Relaxed structures: amorphous Ge20S42Te38

A learned potential made each cell by melting and quenching, and DFT then relaxed it at 0 K.

A cell of the glass, with its volume free (Ge20S42Te38), relaxed in r2SCAN+rVV10:
100
Lattice="14.6125 0 0 0 14.6125 0 0 0 14.6125" pbc="T T T"
S 11.682 0.264 0.282
S 2.36 3.881 0.268
Te 4.025 1.766 0.567
S 0.804 0.592 0.701
Ge 3.048 10.571 0.72
S 13.302 3.401 1.14
Te 5.392 9.576 1.198
Ge 13.385 1.195 1.411
Te 6.949 12.037 1.394
S 3.276 12.707 1.386
Ge 1.982 7.43 1.458
Te 9.23 9.948 1.521
S 0.039 6.373 1.592
Ge 0.745 4.226 1.672
Te 5.383 3.766 1.953
S 1.491 9.545 1.967
Ge 1.288 13.461 2.021
Te 7.877 2.73 2.222
S 14.054 12.216 2.195
Te 10.587 7.635 2.641
Te 9.202 13.96 2.687
S 3.581 6.677 2.815
Te 10.631 11.617 3.345
S 12.762 0.803 3.54
S 1.361 3.791 3.791
Te 5.342 14.475 3.882
Ge 13.874 13.54 4.01
S 10.966 3.75 4.056
S 1.43 14.094 4.182
Ge 2.261 5.752 4.367
Te 12.044 8.923 4.564
Te 4.758 10.34 4.596
S 0.645 7.226 4.925
Te 4.768 2.246 5.138
Te 12.579 5.221 5.051
Te 7.799 14.148 5.116
S 1.574 10.87 5.203
Te 8.004 5.065 5.357
Te 6.38 8.298 5.377
S 9.626 3.245 5.508
S 12.884 12.641 5.786
S 3.556 5.147 6.043
Ge 1.408 8.875 6.237
Te 8.893 11.174 6.197
S 13.769 3.539 6.315
Ge 0.051 11.53 6.701
Ge 4.58 7.013 6.791
Te 10.571 9.018 6.917
Te 4.88 12.098 6.855
Te 3.011 1.398 7.036
S 14.233 9.461 7.477
S 3.049 8.391 7.663
Te 8.227 6.387 7.755
Ge 13.533 4.238 8.395
Te 0.966 13.246 8.383
Te 7.865 2.393 8.511
S 0.168 6.104 8.504
Te 7.269 10.534 8.493
Te 5.729 5.845 8.833
S 11.433 1.154 8.922
Te 7.717 14.233 8.902
S 4.28 0.859 9.026
Te 3.132 11.696 8.98
S 11.505 4.773 9.143
S 11.307 12.314 9.337
S 14.383 2.512 9.495
S 2.888 4.335 9.534
Ge 10.149 14.169 9.797
Ge 10.944 2.896 10.223
Ge 3.884 2.547 10.449
Te 8.894 9.213 10.378
S 8.756 3.118 10.619
Ge 14.492 6.784 10.608
S 14.32 10.912 10.708
Ge 1.18 3.631 10.805
S 12.46 7.751 10.768
S 1.623 8.222 10.791
Ge 12.618 12.28 11.157
S 5.718 2.975 11.651
S 13.559 14.195 11.778
S 2.213 1.99 11.88
Te 6.63 6.882 12.025
Ge 13.147 9.497 11.987
S 9.895 14.377 12.043
S 0.152 5.14 12.099
Te 5.343 13.922 12.144
S 11.973 2.843 12.237
Te 5.663 11.183 12.264
Te 8.393 10.993 12.43
Ge 11.827 0.664 12.687
S 11.656 10.986 12.748
Te 4.816 4.923 12.794
Ge 1.554 8.713 12.96
S 2.305 10.805 13.215
S 14.103 8.559 13.765
S 2.924 7.328 14.047
Te 8.765 2.959 14.238
Te 10.011 5.415 14.319
Te 6.402 0.129 14.586
Te 7.815 7.064 14.553

A cell of the glass, with its volume free (Ge20S42Te38), relaxed in r2SCAN+rVV10:
100
Lattice="14.6278 0 0 0 14.6278 0 0 0 14.6278" pbc="T T T"
Te 13.302 11.798 0.19
Te 7.395 11.618 0.318
S 11.37 10.141 0.466
Te 0.926 4.105 0.638
Te 6.204 14.085 0.603
Te 2.563 0.796 0.885
Te 12.378 0.929 1.106
S 10.33 4.535 1.097
Ge 8.788 2.876 1.202
Te 6.441 7.739 1.291
S 6.736 3.616 1.788
Te 3.898 13.223 1.883
Te 9.579 12.465 2.02
S 13.348 2.66 2.447
Te 2.119 6.041 2.502
Te 4.25 8.869 2.502
S 12.829 6.307 2.564
Ge 11.821 4.317 2.752
Ge 13.305 12.271 2.76
S 9.124 1.587 2.983
S 0.711 13.166 3.108
Te 7.82 6.567 3.369
Te 5.888 10.956 3.528
Te 11.652 14.1 3.567
Ge 7.208 2.5 3.675
Ge 14.608 6.103 3.942
S 12.752 10.399 3.861
S 1.709 10.141 4.188
S 5.644 1.033 4.304
Te 8.234 13.166 4.323
Te 9.006 8.67 4.672
S 10.932 4.13 4.765
S 0.105 4.135 4.995
Ge 1.198 12.171 5.046
S 7.355 3.654 5.594
S 14.203 7.603 5.574
Ge 12.233 11.374 5.833
Ge 12.78 3.488 5.879
Ge 1.467 8.73 5.895
S 3.313 7.459 5.969
Te 3.24 13.378 6.041
Te 13.347 0.933 6.063
Ge 5.832 2.154 6.241
Te 5.025 11.164 6.164
Te 9.555 11.709 6.276
S 3.754 2.839 6.532
S 14.09 12.54 6.473
Te 6.992 8.549 6.627
S 10.143 1.175 7.228
S 12.097 9.723 7.443
Te 0.947 1.449 7.61
S 1.362 10.045 7.702
S 12.298 4.469 7.848
S 6.37 0.889 8.028
Ge 3.447 6.747 8.089
S 5.34 5.538 8.232
Ge 10.927 2.872 8.525
Ge 3.833 3.895 8.522
Ge 13.974 9.69 8.64
Ge 8.425 1.461 8.655
S 1.985 5.133 8.66
Te 8.2 9.59 8.861
S 11.374 12.964 8.9
S 8.887 3.601 9.131
S 14.371 7.583 9.243
S 3.632 8.44 9.526
Te 6.377 11.894 9.897
Te 0.754 0.141 10.042
S 10.911 7.143 10.029
Te 2.873 12.873 9.955
S 12.111 1.887 10.152
S 4.169 2.529 10.26
S 14.074 11.086 10.412
Ge 10.976 14.625 10.356
S 8.749 0.229 10.513
Ge 11.988 11.857 10.727
Ge 12.986 7.053 10.88
S 7.587 6.074 11.134
S 13.769 5.024 11.363
S 10.426 10.418 11.396
Te 4.216 7.105 11.455
Te 2.09 2.552 11.559
Te 4.848 13.785 11.575
Te 6.297 9.78 11.723
Ge 9.736 6.361 11.756
S 11.889 13.615 12.144
S 10.38 4.293 12.215
Te 2.06 10.286 12.494
S 13.273 8.34 12.687
Te 6.745 2.757 12.796
S 6.927 5.181 12.878
Te 1.968 7.478 12.966
Ge 11.263 9.207 13.105
Te 14.043 1.821 13.36
Te 12.459 4.699 13.373
Te 3.052 4.533 13.521
S 9.693 7.684 13.555
Te 4.513 10.692 13.657
S 8.749 1.87 13.834
Te 0.916 14.059 13.782

A cell of the glass, with its volume free (Ge20S42Te38), relaxed in r2SCAN+rVV10:
100
Lattice="14.6337 0 0 0 14.6337 0 0 0 14.6337" pbc="T T T"
S 5.463 6.658 0.195
S 14.035 2.971 0.345
Te 6.616 2.163 0.438
S 6.989 9.992 0.724
S 11.385 5.855 1.041
Ge 9.711 7.339 0.992
S 9.31 12.664 1.187
S 10.628 9.347 1.292
Te 13.773 11.288 1.439
Ge 6.445 8.024 1.665
Ge 8.837 10.573 1.812
Te 2.992 3.126 2.118
Te 0.812 8.093 2.134
Te 5.576 14.273 2.243
S 11.089 2.154 2.273
S 2.527 6.335 2.269
Ge 13.277 2.638 2.42
S 8.21 7.05 2.631
Te 7.252 3.521 2.766
Te 3.125 0.48 3.103
Ge 11.903 5.751 3.201
S 5.048 8.836 3.231
S 14.434 0.955 3.346
S 13.798 4.582 3.386
Ge 9.564 12.939 3.4
Te 2.593 10.647 3.661
S 11.685 13.415 3.944
Ge 3.782 7.103 3.955
S 8.714 10.977 4.032
Te 0.186 11.952 3.969
Ge 10.854 0.853 4.093
S 8.687 0.214 4.175
S 12.294 7.712 4.221
S 5.518 5.817 4.369
S 10.261 5.021 4.534
S 6.235 2.44 4.712
Te 4.292 12.306 5.062
S 2.557 3.611 5.179
Ge 4.765 3.981 5.403
Te 13.994 1.106 5.75
S 11.828 2.103 5.681
Ge 10.911 6.81 5.733
Te 2.099 7.537 5.945
S 9.231 8.16 6.273
Ge 2.481 5.086 6.896
Te 12.358 10.73 7.063
Te 4.735 0.555 7.168
Te 3.973 10.451 7.192
S 7.309 12.11 7.42
S 4.609 4.678 7.553
S 11.993 6.198 7.578
Te 0.41 10.774 7.664
S 10.127 14.268 7.737
S 6.945 1.232 7.827
Te 8.179 6.847 8.039
S 0.834 4.218 8.126
Te 1.23 13.371 8.341
Te 10.175 4.877 8.369
Ge 7.977 13.942 8.383
S 12.431 2.285 8.95
Te 5.281 11.883 9.101
Te 3.272 1.624 9.237
Te 3.135 7.846 9.266
Ge 10.743 0.889 9.448
S 0.701 7.668 9.441
Te 10.866 10.822 9.371
Ge 0.692 5.484 9.986
S 9.086 2.23 10.12
Te 10.513 8.348 10.417
Te 6.308 8.246 10.635
Te 2.603 12.369 10.557
S 7.842 13.499 10.597
S 13.26 5.122 10.793
S 11.516 14.14 10.999
Ge 13.012 2.911 11.057
Te 6.492 5.494 11.176
Te 4.061 0.133 11.4
Ge 7.919 0.905 11.484
S 0.045 1.589 11.77
Te 2.523 4.933 11.777
Te 3.854 8.744 11.795
S 6.111 2.054 11.914
Te 14.374 11.794 11.936
Te 12.48 8.299 12.432
S 11.387 2.933 12.56
Ge 11.06 0.732 12.782
Te 12.076 10.881 13.238
S 8.971 0.49 13.45
S 8.919 7.329 13.545
Ge 7.234 5.862 13.649
Te 0.9 5.718 13.785
Ge 14.161 1.022 13.898
Te 1.011 8.523 14.032
Te 3.966 2.782 14.281
Ge 0.806 12.352 14.269
Te 5.05 13.304 14.26
S 12.35 14.428 14.335
Te 3.241 11.277 14.448
S 8.244 4.051 14.46
S 1.294 14.542 14.632

A cell of the glass, with its volume free (Ge20S42Te38), relaxed in r2SCAN+rVV10:
100
Lattice="14.781 0 0 0 14.781 0 0 0 14.781" pbc="T T T"
S 5.413 11.698 0.133
Te 8.431 3.181 0.348
Te 11.137 3.851 0.446
S 7.272 5.306 0.594
Te 13.216 7.234 0.578
Ge 11.218 13.338 0.773
S 12.298 11.4 1.085
S 6.863 14.553 1.352
S 5.754 8.449 1.68
Ge 8.499 13.087 1.698
Te 0.991 3.679 1.925
Ge 6.01 10.644 2.038
S 0.176 13.796 2.114
Te 3.616 4.61 2.172
S 0.521 10.194 2.233
Te 10.818 6.691 2.394
Te 12.335 2.303 2.518
S 8.158 11.003 2.467
Ge 13.883 11.887 2.583
S 10.286 13.961 2.709
S 4.004 14.533 3.158
Ge 6.153 0.334 3.426
Te 11.48 9.077 3.632
Te 8.162 7 3.818
S 2.957 8.506 3.817
S 4.803 11.169 3.864
Ge 0.761 8.881 4.009
S 0.187 6.703 4.055
Te 6.363 2.79 4.163
S 12.942 12.02 4.598
Te 9.031 2.551 4.748
S 3.434 4.769 4.692
S 7.561 13.881 4.665
Ge 2.31 6.618 4.817
Te 12.397 3.722 4.923
S 1.716 12.596 4.913
Ge 3.201 14.246 5.22
Ge 6.129 12.298 5.294
S 13.78 0.372 5.354
S 14.745 3.764 5.495
Ge 14.524 13.103 5.783
S 2.629 1.494 5.968
S 14.774 9.649 5.967
Te 9.473 6.401 6.081
Ge 0.436 1.74 6.328
Te 11.541 8.288 6.27
Te 5.533 8.763 6.27
Te 7.564 10.634 6.597
S 4.731 13.444 6.632
S 2.678 7.042 7.004
Ge 1.449 8.831 7.495
Te 9.233 2.493 7.551
S 10.524 0.447 7.662
Te 6.837 5.144 7.667
S 2.876 10.578 7.731
S 14.207 12.472 7.904
Te 4.387 3.85 8.395
S 14.75 1.984 8.512
Te 6.321 7.626 8.646
Ge 1.491 12.041 8.685
Te 12.59 4.594 8.796
S 2.589 13.988 8.831
Te 10.551 11.706 8.897
Te 11.274 6.946 9.303
S 7.357 14.055 9.297
Ge 9.621 14.089 9.364
Te 0.884 5.401 9.657
Te 0.248 8.037 9.714
Ge 1.114 0.585 9.799
Te 6.757 1.396 10.272
Te 3.696 5.503 10.386
S 1.156 11.053 10.675
Te 9.081 5.836 10.815
S 2.337 1.992 11.039
Te 9.841 2.507 11.021
S 14.353 14.335 11.012
S 10.268 0.103 11.341
Te 12.505 3.456 11.299
Te 11.135 10.996 11.45
S 6.706 4.449 11.692
Ge 0.939 12.842 11.94
Te 8.676 9.861 12.104
S 3.032 13.456 12.447
Te 6.506 0.282 12.82
Ge 2.591 0.783 12.914
S 6.014 7.77 12.855
Te 10.868 6.352 12.987
Ge 6.139 5.583 13.429
S 14.669 12.085 13.722
Te 3.539 5.03 13.903
S 0.735 1.12 14.125
Te 4.647 1.814 14.117
Te 9.621 8.553 14.273
S 3.849 10.534 14.262
S 2.766 7.317 14.399
S 9.378 12.878 14.409
S 12.384 0.092 14.457
Ge 4.662 8.471 14.487
Te 14.57 4.963 14.611
Ge 14.446 14.051 14.75

A cell of the glass, with its volume free (Ge20S42Te38), relaxed in r2SCAN+rVV10:
100
Lattice="14.5491 0 0 0 14.5491 0 0 0 14.5491" pbc="T T T"
S 13.624 0.183 0.009
Te 7.186 4.754 0.034
S 14.452 5.256 0.033
Te 3.073 9.642 0.03
Te 3.758 5.4 0.517
S 11.116 11.891 0.612
S 9.747 1.014 0.674
S 12.359 8.377 0.661
Te 5.451 0.346 0.995
Ge 7.985 14.19 1
Te 4.977 8.031 1.129
Ge 12.63 4.889 1.238
Ge 12.819 13.163 1.329
Ge 12.345 10.333 1.671
S 14.269 11.517 1.78
Te 1.399 5.738 1.939
Te 8.756 8.099 1.857
Te 7.048 10.281 1.859
S 13.14 3.101 2.505
Te 11.781 6.918 2.635
Te 4.408 12.956 2.718
Ge 10.263 0.407 2.767
Te 2.351 2.598 2.786
Te 4.89 3.804 2.981
S 8.614 13.468 3.047
S 12.309 14.219 3.223
S 11.429 10.273 3.715
Te 7.45 6.702 3.844
S 0.303 8.777 3.862
Te 2.995 0.312 4.241
S 9.887 2.111 4.154
Ge 11.86 3.133 4.324
S 3.086 6.841 4.529
Te 6.511 10.619 4.756
S 11.086 5.162 4.933
Ge 13.111 9.576 4.985
Te 5.403 1.994 5.197
Ge 1.174 7.443 5.437
S 0.081 5.483 5.552
S 7.336 3.621 5.696
Te 8.129 8.629 5.686
S 2.957 10.821 5.663
S 13.217 2.282 5.865
S 13.829 11.338 6.123
Ge 12.648 6.097 6.314
S 11.96 8.192 6.35
Te 4.35 5.964 6.512
S 11.211 13.986 6.455
Ge 1.171 10.498 6.996
Ge 11.695 1.444 7.3
Ge 8.058 2.325 7.326
Te 7.486 14.353 7.265
Te 4.616 11.1 7.417
Te 3.347 3.571 7.491
S 1.095 8.298 7.489
S 10.169 2.979 7.703
S 10.121 10.86 7.705
Te 1.303 13.794 7.908
Te 3.97 14.48 8.106
S 12.402 5.345 8.42
Ge 10.764 12.912 8.357
Te 6.952 5.441 8.562
Te 5.162 8.55 8.682
S 1.4 11.605 8.919
S 13.082 1.38 9.05
S 7.008 3.074 9.185
Te 1.265 4.207 9.214
S 12.755 12.476 9.304
S 9.776 7.812 9.589
Ge 10.803 9.808 9.58
S 12.906 9.032 9.658
Te 7.037 10.354 9.742
Te 8.884 14.151 9.665
Ge 11.889 7.036 9.775
Te 4.686 13.388 10.705
Ge 12.024 1.656 10.98
Te 6.17 6.343 11.041
S 10.378 3.181 11.094
S 0.747 14.516 11.292
Ge 12.039 12.392 11.385
Te 1.039 7.806 11.493
S 10.326 10.942 11.467
Te 4.871 2.73 11.64
Te 2.112 5.27 11.591
Te 3.348 9.234 11.835
S 12.406 6.376 11.857
S 11.142 14.366 12.015
S 13.545 2.776 12.197
Ge 2.817 14.409 12.213
Ge 11.873 4.251 12.356
Te 6.803 9.819 12.431
Te 8.477 6.2 12.584
S 13.686 11.53 12.62
S 3.156 1.913 13.086
Ge 0.201 13.415 13.141
Te 7.081 2.349 13.229
Te 5.776 12.174 13.545
S 8.06 13.051 13.613
S 2.245 13.037 13.932
S 10.959 4.386 14.389

A cell of the glass, with its volume free (Ge20S42Te38), relaxed in r2SCAN+rVV10:
100
Lattice="14.6574 0 0 0 14.6574 0 0 0 14.6574" pbc="T T T"
Ge 10.13 8.008 0.24
Te 3.846 2.421 0.4
S 11.244 13.364 0.473
S 11.201 9.942 0.556
S 8.664 1.46 0.811
Ge 0.604 5.772 0.826
S 2.074 10.985 0.801
S 2.642 6.783 0.942
Te 1.923 0.566 0.979
Ge 6.849 8.555 0.955
Te 14.236 2.08 1.136
S 14.037 7.602 1.072
S 11.5 4.005 1.444
Ge 4.099 10.571 1.468
Ge 7.363 11.83 1.778
S 5.234 12.502 1.826
Ge 9.769 14.417 1.783
Ge 8.333 5.689 1.982
S 6.302 6.618 1.966
Ge 9.851 2.715 2.236
S 9.95 7.189 2.318
Te 1.539 8.524 2.28
S 7.672 9.804 2.613
Te 4.53 3.372 2.863
Te 0.421 4.14 2.876
S 8.575 13.114 3.148
S 10.964 1.028 3.208
S 3.961 9.215 3.219
S 8.582 4.074 3.53
S 12.344 9.944 3.611
Te 5.961 1.139 3.698
Te 13.423 12.054 4.025
Te 1.376 11.238 4.282
Te 13.102 6.366 4.682
Te 1.149 6.779 4.745
Te 1.976 0.176 5.244
Te 5.92 5.82 5.491
Ge 11.529 9.512 5.655
Te 4.344 13.516 5.655
S 9.301 9.072 5.785
Te 2.363 2.838 5.904
Te 12.707 3.081 5.962
Te 6.509 2.134 6.227
Te 4.201 7.857 6.23
Te 9.093 1.17 6.343
Te 12.39 0.287 6.371
S 12.65 7.831 6.6
Te 1.651 10.358 6.91
S 11.502 11.368 6.911
S 7.682 12.095 6.957
Ge 9.398 10.703 7.29
S 9.347 5.444 7.425
Te 0.27 3.434 7.626
Ge 7.162 5.787 7.746
Te 3.724 12.003 7.921
Ge 8.401 13.964 8.005
Te 14.211 14.332 8.302
Te 3.009 6.788 8.503
S 6.907 7.737 8.801
S 6.231 4.147 8.95
S 6.728 0.228 9.208
S 10.205 13.441 9.221
S 9.397 9.844 9.357
Ge 10.012 4.712 9.451
S 9.519 2.518 9.563
Te 2.83 14.424 9.59
Te 14.386 9.641 9.822
Te 12.576 5.051 9.868
Ge 5.037 7.475 10
Te 2.402 3.943 10.1
Te 11.906 7.728 10.053
Te 12.916 1.102 10.344
Ge 9.427 11.758 10.49
S 4.842 9.577 10.719
Ge 6.901 4.819 10.97
S 1.445 11.022 11.023
S 8.896 5.805 11.073
S 7.306 11.897 11.071
Ge 7.176 14.113 11.251
Te 0.831 6.096 11.451
Ge 9.069 2.321 11.729
Te 2.321 1.741 11.763
S 5.374 6.189 11.835
Te 3.832 13.022 11.781
S 10.929 11.381 12.105
S 6.986 2.981 12.235
Te 13.586 8.418 12.19
Te 2.943 9.589 12.206
S 9.044 0.164 12.269
Te 14.497 0.45 12.41
S 5.472 14.589 12.592
S 10.937 3.001 12.79
Te 0.056 4.213 13.464
S 11.354 6.587 13.643
S 8.21 8.283 13.849
Ge 10.457 4.62 14.227
Ge 10.131 11.636 14.191
S 7.94 11.997 14.284
S 5.185 9.458 14.482
S 8.285 4.75 14.616
